Relaxed structures: amorphous Sb24Ge13.5Se36.9S25.6

A learned potential made each cell by melting and quenching, and set its density. DFT then relaxed only the atoms.

A cell of the glass (Ge11S21Sb20Se30), relaxed in r2SCAN-D3:
82
Lattice="13.5127 0 0 0 13.5127 0 0 0 13.5127" pbc="T T T"
Se 4.636 1.481 0.154
Se 12.657 1.389 0.282
Se 3.374 8.634 0.32
Sb 5.211 6.782 0.406
Se 11.644 8.05 0.409
Ge 8.924 12.888 0.628
S 2.197 12.412 0.842
Ge 10.535 10.004 1.082
S 12.309 11.336 1.078
Sb 3.05 3.628 1.267
Se 7.104 3.729 1.38
Ge 11.306 13.31 1.395
Se 0.821 5.205 1.876
Sb 3.902 0.051 2.215
S 10.693 4.129 2.287
S 8.365 6.957 2.383
Se 7.361 13.061 2.388
Sb 12.715 2.634 2.621
S 5.935 9.994 2.674
Se 2.27 1.908 3.08
Sb 6.805 5.195 3.368
S 2.282 10.536 3.438
S 11.415 0.539 3.471
Se 9.893 10.183 3.485
Sb 8.125 1.836 3.613
Se 3.744 7.232 3.876
Ge 4.186 9.531 3.952
Ge 9.173 7.979 4.148
Ge 10.516 4.77 4.398
Se 5.708 2.142 4.453
Sb 7.321 10.879 4.541
Se 11.207 6.993 4.866
S 8.437 4.443 5.142
Sb 2.645 12.217 5.229
Se 1.856 4.699 5.508
Sb 1.689 7.333 5.513
Se 11.966 3.38 5.665
Se 7.672 8.527 5.845
Se 8.822 0.512 5.881
Se 4.561 10.551 6.096
S 0.583 11.367 6.209
Sb 6.386 0.378 6.647
Sb 4.156 5.255 6.706
Se 10.695 11.23 6.837
Ge 1.998 2.417 7.354
Sb 12.564 13.174 7.353
S 3.091 7.32 7.507
Sb 12.336 4.677 7.912
S 9.924 4.218 8.228
Se 3.222 0.308 8.313
S 6.643 2.216 8.27
Sb 10.927 9.058 8.448
Se 7.121 11.745 8.455
Se 13.474 2.503 8.813
Se 6.885 6.398 8.798
Se 13.424 8.565 8.805
Ge 9.359 11.986 8.793
Se 10.152 0.77 8.939
Se 3.288 4.052 8.902
Sb 1.456 10.692 8.97
S 13.343 12.424 9.523
Sb 4.721 1.894 9.674
Ge 8.864 5.389 9.794
S 4.518 8.83 10.019
S 10.26 10.564 10.263
S 9.912 7.127 10.684
Ge 5.798 7.163 10.769
Se 11.264 1.063 11.007
Se 7.914 3.927 11.372
S 1.702 10.636 11.504
S 4.588 5.61 11.827
Ge 3.786 9.88 11.861
Se 5.14 11.796 12.097
Se 11.934 4.619 12.162
Sb 3.01 13.305 12.263
S 7.998 0.507 12.469
Sb 9.647 2.351 12.622
S 1.883 3.341 12.607
Se 7.093 7.969 12.578
Sb 0.774 5.532 12.838
Sb 10.018 6.195 13.024
S 8.814 10.753 13.446

A cell of the glass (Ge11S21Sb20Se30), relaxed in r2SCAN-D3:
82
Lattice="13.5127 0 0 0 13.5127 0 0 0 13.5127" pbc="T T T"
Se 7.953 1.822 0.227
Sb 1.111 3.822 0.243
Se 12.112 9.998 0.522
Ge 8.829 13.13 0.535
Sb 6.148 7.569 0.883
Se 2.93 5.516 1.002
Sb 1.076 9.906 1.53
S 3.388 12.205 1.501
Sb 12.196 12.607 1.586
S 2.154 2.006 1.736
S 6.772 5.297 1.729
Sb 4.389 3.448 1.754
Ge 11.628 2.917 1.97
S 13.037 4.651 2.006
Se 8.186 8.627 1.967
Ge 5.534 11.995 2.292
Sb 11.667 8.122 2.447
Se 4.347 8.27 2.631
Se 9.706 12.597 2.648
Se 9.436 3.13 2.67
Sb 9.002 5.875 2.662
Se 6.017 0.94 2.92
S 0.557 7.976 2.936
S 0.318 11.686 3.119
S 12.54 1.327 3.31
S 10.839 9.781 4.044
Sb 1.206 2.518 4.055
Sb 5.996 9.479 4.29
Se 4.155 3.843 4.353
Ge 4.711 1.558 4.792
Se 2.594 0.464 5.022
S 8.287 5.991 5.056
Se 12.144 6.539 5.2
Sb 8.091 0.639 5.43
Se 3.962 10.676 5.593
S 10.586 3.37 5.741
Ge 11.85 8.874 5.786
Se 7.934 11.596 5.802
Ge 10.174 5.529 6.081
Se 0.374 9.977 6.126
S 5.981 7.81 6.214
S 5.944 1.398 6.627
S 13.381 1.421 6.632
Ge 4.559 9.11 7.234
Se 9.973 0.33 7.331
S 10.344 9.265 7.374
Sb 11.434 2.462 7.857
Se 2.762 7.668 8.006
Sb 1.847 1.558 8.08
Sb 6.625 11.895 8.214
S 9.947 5.793 8.299
S 13.131 7.185 8.532
S 6.373 4.869 8.632
Sb 0.752 9.359 8.645
Ge 11.009 7.707 8.796
Se 2.281 12.59 8.852
S 5.366 9.91 9.121
Se 12.092 11.855 9.483
Se 8.501 10.964 9.728
Sb 4.87 3.364 9.899
Se 6.839 0.679 10.116
Se 2.604 4.685 10.2
Sb 9.745 13.161 10.247
Se 0.445 1.844 10.31
Ge 0.422 12.993 10.298
Se 9.273 3.072 10.511
Sb 7.724 5.24 10.635
Sb 3.353 7.093 10.672
Se 12.71 4.954 11.004
Se 10.498 8.446 10.95
Se 1.335 8.156 11.723
Ge 10.856 3.888 12.043
S 5.914 4.189 11.976
Ge 6.377 0.7 12.371
Sb 12.082 6.996 12.445
Se 4.086 1.335 12.531
S 10.207 12.229 12.605
Sb 3.459 12.29 12.589
Se 0.896 12.416 12.572
S 9.993 5.541 13.202
Se 11.756 2.011 13.263
Se 6.72 11.967 13.497

A cell of the glass (Ge11S20Sb18Se29), relaxed in r2SCAN-D3:
78
Lattice="13.2831 0 0 0 13.2831 0 0 0 13.2831" pbc="T T T"
Se 8.078 0.466 0.289
S 1.703 7.383 0.605
Se 12.518 4.618 0.707
Se 9.794 7.562 1.225
Se 5.743 6.77 1.44
S 6.991 10.382 1.367
Sb 10.179 5.015 1.865
Sb 0.92 10.055 1.894
S 10.872 11.027 1.891
Sb 2.552 2.128 2.016
Se 3.251 4.633 2.184
S 3.313 9.948 2.536
Ge 10.803 8.984 2.829
S 11.057 1.08 3.025
Sb 0.351 5.134 3.052
Se 8.035 2.715 3.237
Se 4.521 1.048 3.269
Se 0.889 12.341 3.266
Ge 11.852 12.347 3.44
Se 12.955 8.431 3.622
S 0.872 2.76 3.716
Se 11.174 5.04 4.19
Sb 5.727 3.091 4.362
S 8.149 12.63 4.432
Ge 9.401 1.254 4.544
Se 9.173 8.919 4.551
Ge 3.517 9.21 4.598
Se 2.962 6.891 4.76
Se 5.864 9.391 4.953
Ge 9.379 11.086 5.436
S 11.522 11.662 5.563
S 2.373 1.005 6.226
Se 1.936 10.026 6.214
S 6.994 6.106 6.328
Sb 13.041 1.638 6.476
Se 6.575 1.928 6.543
Se 10.11 2.05 6.58
S 3.681 4.246 6.717
S 4.968 12.241 6.821
Sb 1.786 7.514 7.005
Se 0.107 4.182 7.059
Ge 5.174 5.728 7.545
Sb 5.859 10.066 7.464
Se 10.528 7.255 7.695
Se 8.463 10.966 7.673
Sb 2.78 12.624 7.845
Ge 4.934 2.841 7.921
Sb 8.581 5.534 8.197
Se 3.983 7.529 8.477
S 13.231 1.207 8.998
Ge 0.133 3.38 9.275
S 5.791 4.419 9.3
Sb 9.519 8.904 9.362
Se 4.272 1.102 9.457
Se 11.935 11.38 9.584
Se 9.442 0.754 9.697
Se 7.5 7.325 9.765
Se 1.407 8.497 10.06
S 11.514 4.204 10.197
S 1.929 4.117 10.454
Se 7.168 10.988 10.896
Ge 0.044 10.14 11.019
Ge 10.448 2.458 11.061
Sb 3.905 10.856 11.118
Sb 7.068 1.739 11.533
Sb 2.899 2.057 11.516
Sb 10.382 12.478 11.556
S 8.703 3.564 11.933
Sb 0.202 6.922 12.032
Se 1.531 11.573 12.174
S 11.708 1.172 12.357
S 4.348 8.856 12.437
S 12.033 8.92 12.395
Se 4.96 3.079 12.707
Se 4.524 12.656 12.905
Sb 6.738 8.535 13.021
Ge 6.777 11.863 13.028
Sb 3.776 5.987 13.255

A cell of the glass (Ge11S21Sb20Se30), relaxed in r2SCAN-D3:
82
Lattice="13.5127 0 0 0 13.5127 0 0 0 13.5127" pbc="T T T"
S 4.743 8.415 0.037
Ge 11.426 6.058 0.145
Ge 12.305 9.285 0.579
Sb 9.374 11.494 0.602
Se 6.443 13.487 0.834
Sb 4.557 1.825 0.867
Sb 2.461 7.769 0.866
Sb 0.846 12.346 1.178
S 5.876 5.056 1.337
S 10.78 7.98 1.417
Sb 13.116 2.882 1.468
Se 2.908 10.852 1.453
Ge 8.109 4.783 1.647
Se 2.09 3.471 2.026
Se 10.598 13.242 2.093
S 8.402 2.641 2.213
S 12.167 4.975 2.201
S 13.221 10.283 2.413
S 4.473 1.154 3.245
Ge 2.378 1.741 3.613
Se 0.891 13.401 3.6
Se 8.856 5.732 3.714
Se 4.822 9.546 3.708
Sb 11.498 11.598 3.944
Sb 10.01 3.415 3.964
Se 9.49 9.924 4.007
Se 7.089 13.009 4.181
Se 6.469 8.002 4.338
Sb 12.796 7.231 4.405
Se 5.114 4.648 4.928
Sb 4.988 11.736 5.227
Se 1.523 6.246 5.305
Ge 8.301 11.483 5.418
S 2.079 2.3 5.732
S 13.013 9.395 5.716
Se 11.452 5.586 5.912
Se 8.582 2.725 6.113
Sb 5.058 6.899 6.231
Ge 3.944 3.361 6.508
Se 10.174 12.355 6.626
Se 6.644 10.69 6.931
Se 12.286 1.67 7.097
Sb 0.28 4.885 7.08
Ge 9.935 1.181 7.244
Se 2.669 10.437 7.242
Sb 0.743 12.185 7.378
Se 5.352 1.722 7.479
Se 9.861 8.721 7.545
Ge 12.372 9.074 7.83
Se 7.04 6.422 7.924
S 3.136 4.469 8.221
Sb 10.504 6.414 8.901
Se 13.145 6.825 8.888
Se 2.088 0.479 9.088
S 8.821 0.807 9.123
Se 13.007 10.925 9.202
Sb 4.109 10.48 9.42
Sb 0.019 2.021 9.452
S 3.957 7.983 9.53
Sb 4.188 2.295 9.701
Sb 8.104 3.094 9.693
Ge 6.086 7.485 9.819
Sb 9.416 9.873 9.918
Se 10.636 3.798 10.213
S 7.042 9.424 10.457
Se 5.545 13.404 10.505
Se 12.256 0.318 10.863
Se 10.468 7.829 11.075
S 2.441 10.945 11.163
S 6.363 5.825 11.295
S 9.043 12.764 11.999
S 7.646 2.59 12.082
Ge 7.145 0.431 12.156
Sb 11.106 2.191 12.245
S 13.238 3.42 12.607
Se 0.483 8.343 12.73
Sb 4.112 11.824 12.747
S 11.403 10.875 12.811
Se 2.863 5.581 12.899
Ge 5.113 6.258 13.092
S 2.804 0.417 13.235
S 9.218 5.295 13.354

A cell of the glass (Ge11S21Sb20Se31), relaxed in r2SCAN-D3:
83
Lattice="13.5707 0 0 0 13.5707 0 0 0 13.5707" pbc="T T T"
Se 13.132 10.257 0.363
S 0.566 3.584 0.749
S 6.086 9.911 0.866
Se 10.107 2.021 1.04
Se 6.385 3.471 0.972
S 8.937 11.955 1.157
Se 11.622 6.211 1.334
Se 4.281 6.579 1.366
Sb 1.033 8.346 1.436
S 7.795 6.987 1.686
S 2.818 9.994 1.708
Ge 4.631 8.782 2.106
Ge 6.221 5.448 2.253
Ge 13.063 4.573 2.42
Sb 7.731 10.424 2.628
Ge 9.704 6.431 2.778
Ge 12.712 10.688 2.829
Se 0.226 12.73 3.216
S 9.229 4.457 3.558
S 13.519 8.774 3.591
Se 6.237 12.375 3.572
S 10.765 11.006 3.741
Sb 11.341 13.537 3.691
Se 1.171 5.498 3.812
Se 12.253 2.965 3.986
Sb 5.89 2.427 4.271
S 5.721 4.93 4.372
Se 5.221 8.631 4.411
Se 10.036 7.776 4.657
S 8.25 2.046 5.029
Ge 5.174 10.936 5.089
Ge 0.644 3.617 5.221
S 2.219 2.101 5.411
S 3.231 11.803 5.503
Sb 8.803 5.665 5.716
S 11.311 0.132 6.134
Sb 9.058 12.637 6.277
Sb 2.022 9.721 6.362
S 5.321 2.023 6.639
S 10.823 4.739 6.668
Ge 7.487 2.025 7.123
Se 6.384 10.985 7.17
Se 3.665 5.492 7.333
Se 0.185 4.145 7.444
Se 13.358 7.756 7.434
Se 10.092 10.537 7.387
Sb 8.024 8.983 7.529
Se 0.488 11.385 7.69
Sb 2.329 2.689 7.92
S 7.723 3.95 8.226
S 8.423 0.417 8.302
Se 3.575 9.089 8.353
Se 3.933 13.363 8.815
S 0.649 1.107 8.872
Sb 10.126 4.047 8.915
Sb 2.083 6.974 8.898
Ge 13.312 9.531 8.946
Sb 5.412 5.68 9.374
Se 10.232 6.619 9.566
S 7.359 8.994 9.919
Se 11.287 9.867 10.145
Sb 5.592 12.062 10.245
Sb 1.796 13.027 10.219
Se 4.762 3.353 10.384
Se 0.904 4.598 10.767
S 0.959 8.982 10.781
S 3.852 6.755 11.047
Ge 8.583 7.488 11.095
Se 8.552 2.676 11.402
Se 12.349 1.54 11.467
Se 10.045 12.657 11.485
Se 3.877 10.863 11.769
Se 7.073 5.937 11.904
Sb 12.292 8.381 11.941
Sb 3.2 4.54 12.052
Se 6.289 0.113 12.314
Se 2.523 0.983 12.316
Ge 10.198 1.267 12.417
Sb 12.597 3.897 12.43
Sb 8.094 11.365 12.544
Se 9.562 8.729 12.881
Sb 8.69 4.197 13.471
Sb 4.062 12.834 13.472

A cell of the glass (Ge11S21Sb20Se30), relaxed in r2SCAN-D3:
82
Lattice="13.5127 0 0 0 13.5127 0 0 0 13.5127" pbc="T T T"
Ge 2.031 10.078 0.277
Ge 9.504 13.396 0.363
Sb 5.352 3.705 0.487
Sb 8.965 10.201 0.638
S 12.874 1.505 1.038
Se 4.31 10.244 1.04
Se 11.016 11.749 1.05
Sb 11.788 3.66 1.376
Se 0.547 5.148 1.473
S 2.904 0.044 1.71
S 0.649 10.741 1.882
S 8.584 1.056 2.037
Sb 1.592 2.099 2.006
Se 10.764 7.436 2.083
Se 6.593 7.693 2.467
S 7.654 11.004 2.776
Se 8.241 4.492 2.921
Sb 13.246 7.973 2.968
Ge 4.548 8.853 2.954
Se 4.613 4.153 3.057
S 2.739 7.602 3.065
Sb 2.081 12.069 3.444
Ge 8.19 12.992 3.548
Ge 6.286 5.676 3.675
S 11.622 3.268 3.815
Se 13.501 13.405 4.06
Sb 10.075 8.537 4.319
Ge 9.858 4.345 4.642
S 12.279 9.545 4.645
Se 6.279 0.104 4.831
Se 13.492 6.053 4.886
Se 4.711 10.006 5.029
S 9.961 12.809 4.96
Sb 2.587 6.165 5.143
Sb 6.651 2.646 5.49
Se 2.952 2.237 5.57
Se 10.142 6.365 5.848
Sb 6.766 8.726 5.917
Se 5.937 6.111 5.982
Se 9.124 2.787 6.286
Sb 8.591 11.44 6.431
Sb 13.098 12.579 6.515
Se 2.385 7.73 7.209
Ge 1.79 1.286 7.333
S 1.943 12.542 7.276
Se 12.926 1.494 7.386
Sb 13.319 7.524 7.482
Se 10.33 10.102 7.729
Sb 3.736 3.976 7.812
S 5.818 2.478 7.902
Sb 5.516 11.707 8.136
Se 13.159 5.011 8.239
S 6.282 9.331 8.256
Se 7.827 13.002 8.43
Se 9.791 6.793 9.055
Sb 7.105 4.324 9.267
Se 2.565 2.246 9.362
Se 5.023 5.704 9.464
Se 10.318 2.945 9.553
Ge 11.328 5.085 9.705
S 0.075 8.622 9.851
Se 11.404 12.507 10.023
Sb 2.743 10.607 10.127
Sb 9.257 11.003 10.101
S 4.974 11.712 10.478
Sb 11.81 1.339 11.024
S 3.568 8.458 10.962
S 1.394 5.41 11.098
Ge 1.512 7.641 11.203
S 6.79 3.108 11.406
Ge 9.817 7.321 11.379
S 10.528 9.379 11.804
Se 11.557 5.805 11.99
S 1.852 11.609 12.198
Se 7.641 6.953 12.274
S 10.008 1.656 12.664
Se 7.871 12.141 12.688
Se 2.419 2.523 13.037
Sb 8.025 4.513 13.053
Ge 2.09 4.848 13.139
S 0.987 8.163 13.328
Se 4.204 5.916 13.386
